Relaxed structures: Hf2CS

Biaxial strain was applied to Hf2CS in the (0001) plane. Positive strain is tensile. Indices refer to the conventional cell of the ordered crystal (P63/mmc). The atoms and the rest of the lattice relaxed, so that the only stress is the imposed one.

Hf2CS (P63/mmc), relaxed in LDA (VASP):
{"group": "P6_3/mmc", "cell": {"a": 3.323, "c": 11.869}, "sites": [["C", "2a", 0, 0, 0], ["Hf", "4f", "1/3", "2/3", 0.6006], ["S", "2c", "1/3", "2/3", 0.25]]}

Hf2CS (P63/mmc), relaxed in BEEF-vdW (VASP):
{"group": "P6_3/mmc", "cell": {"a": 3.382, "c": 12.076}, "sites": [["C", "2a", 0, 0, 0], ["Hf", "4f", "1/3", "2/3", 0.5995], ["S", "2c", "1/3", "2/3", 0.25]]}

Hf2CS (P63/mmc), -1% biaxial strain in the (0001) plane, relaxed in r2SCAN (VASP):
{"group": "P6_3/mmc", "cell": {"a": 3.34, "c": 12.072}, "sites": [["C", "2a", 0, 0, 0], ["Hf", "4f", "1/3", "2/3", 0.5998], ["S", "2c", "1/3", "2/3", 0.25]]}

Hf2CS (P63/mmc), -1% biaxial strain in the (0001) plane, relaxed in PBEsol (Quantum ESPRESSO):
{"group": "P6_3/mmc", "cell": {"a": 3.312, "c": 12.037}, "sites": [["C", "2a", 0, 0, 0], ["Hf", "4f", "1/3", "2/3", 0.6007], ["S", "2c", "1/3", "2/3", 0.25]]}

Hf2CS (P63/mmc), -1% biaxial strain in the (0001) plane, relaxed in BEEF-vdW (VASP):
{"group": "P6_3/mmc", "cell": {"a": 3.348, "c": 12.158}, "sites": [["C", "2a", 0, 0, 0], ["Hf", "4f", "1/3", "2/3", 0.5998], ["S", "2c", "1/3", "2/3", 0.25]]}

Hf2CS (P63/mmc), -2% biaxial strain in the (0001) plane, relaxed in r2SCAN (VASP):
{"group": "P6_3/mmc", "cell": {"a": 3.306, "c": 12.152}, "sites": [["C", "2a", 0, 0, 0], ["Hf", "4f", "1/3", "2/3", 0.6001], ["S", "2c", "1/3", "2/3", 0.25]]}

Hf2CS (P63/mmc), -2% biaxial strain in the (0001) plane, relaxed in PBEsol (Quantum ESPRESSO):
{"group": "P6_3/mmc", "cell": {"a": 3.278, "c": 12.123}, "sites": [["C", "2a", 0, 0, 0], ["Hf", "4f", "1/3", "2/3", 0.601], ["S", "2c", "1/3", "2/3", 0.25]]}

Hf2CS (P63/mmc), -2% biaxial strain in the (0001) plane, relaxed in BEEF-vdW (VASP):
{"group": "P6_3/mmc", "cell": {"a": 3.314, "c": 12.242}, "sites": [["C", "2a", 0, 0, 0], ["Hf", "4f", "1/3", "2/3", 0.6001], ["S", "2c", "1/3", "2/3", 0.25]]}

Hf2CS (P63/mmc), -3% biaxial strain in the (0001) plane, relaxed in r2SCAN (VASP):
{"group": "P6_3/mmc", "cell": {"a": 3.272, "c": 12.234}, "sites": [["C", "2a", 0, 0, 0], ["Hf", "4f", "1/3", "2/3", 0.6004], ["S", "2c", "1/3", "2/3", 0.25]]}

Hf2CS (P63/mmc), -3% biaxial strain in the (0001) plane, relaxed in PBEsol (Quantum ESPRESSO):
{"group": "P6_3/mmc", "cell": {"a": 3.245, "c": 12.211}, "sites": [["C", "2a", 0, 0, 0], ["Hf", "4f", "1/3", "2/3", 0.6012], ["S", "2c", "1/3", "2/3", 0.25]]}

Hf2CS (P63/mmc), -3% biaxial strain in the (0001) plane, relaxed in LDA (VASP):
{"group": "P6_3/mmc", "cell": {"a": 3.223, "c": 12.133}, "sites": [["C", "2a", 0, 0, 0], ["Hf", "4f", "1/3", "2/3", 0.6013], ["S", "2c", "1/3", "2/3", 0.25]]}

Hf2CS (P63/mmc), -3% biaxial strain in the (0001) plane, relaxed in BEEF-vdW (VASP):
{"group": "P6_3/mmc", "cell": {"a": 3.28, "c": 12.328}, "sites": [["C", "2a", 0, 0, 0], ["Hf", "4f", "1/3", "2/3", 0.6004], ["S", "2c", "1/3", "2/3", 0.25]]}

Hf2CS (P63/mmc), -3% biaxial strain in the (0001) plane, other dimensions held, relaxed in r2SCAN (VASP):
{"group": "P6_3/mmc", "cell": {"a": 3.272, "c": 11.994}, "sites": [["C", "2a", 0, 0, 0], ["Hf", "4f", "1/3", "2/3", 0.6009], ["S", "2c", "1/3", "2/3", 0.25]]}

Hf2CS (P63/mmc), -3% biaxial strain in the (0001) plane, other dimensions held, relaxed in PBEsol (Quantum ESPRESSO):
{"group": "P6_3/mmc", "cell": {"a": 3.245, "c": 11.953}, "sites": [["C", "2a", 0, 0, 0], ["Hf", "4f", "1/3", "2/3", 0.6017], ["S", "2c", "1/3", "2/3", 0.25]]}

Hf2CS (P63/mmc), -3% biaxial strain in the (0001) plane, other dimensions held, relaxed in BEEF-vdW (VASP):
{"group": "P6_3/mmc", "cell": {"a": 3.28, "c": 12.076}, "sites": [["C", "2a", 0, 0, 0], ["Hf", "4f", "1/3", "2/3", 0.6009], ["S", "2c", "1/3", "2/3", 0.25]]}
